Relaxed crystal structures

Rh4Ga3Sn2 (R-3m), relaxed in PBEsol:
{"group": "R-3m", "cell": {"a": 4.271, "c": 27.103}, "sites": [["Ga", "3a", 0, 0, 0], ["Rh", "6c", 0, 0, 0.0937], ["Sn", "6c", 0, 0, 0.1989], ["Rh", "6c", 0, 0, 0.3026], ["Ga", "6c", 0, 0, 0.3979]]}
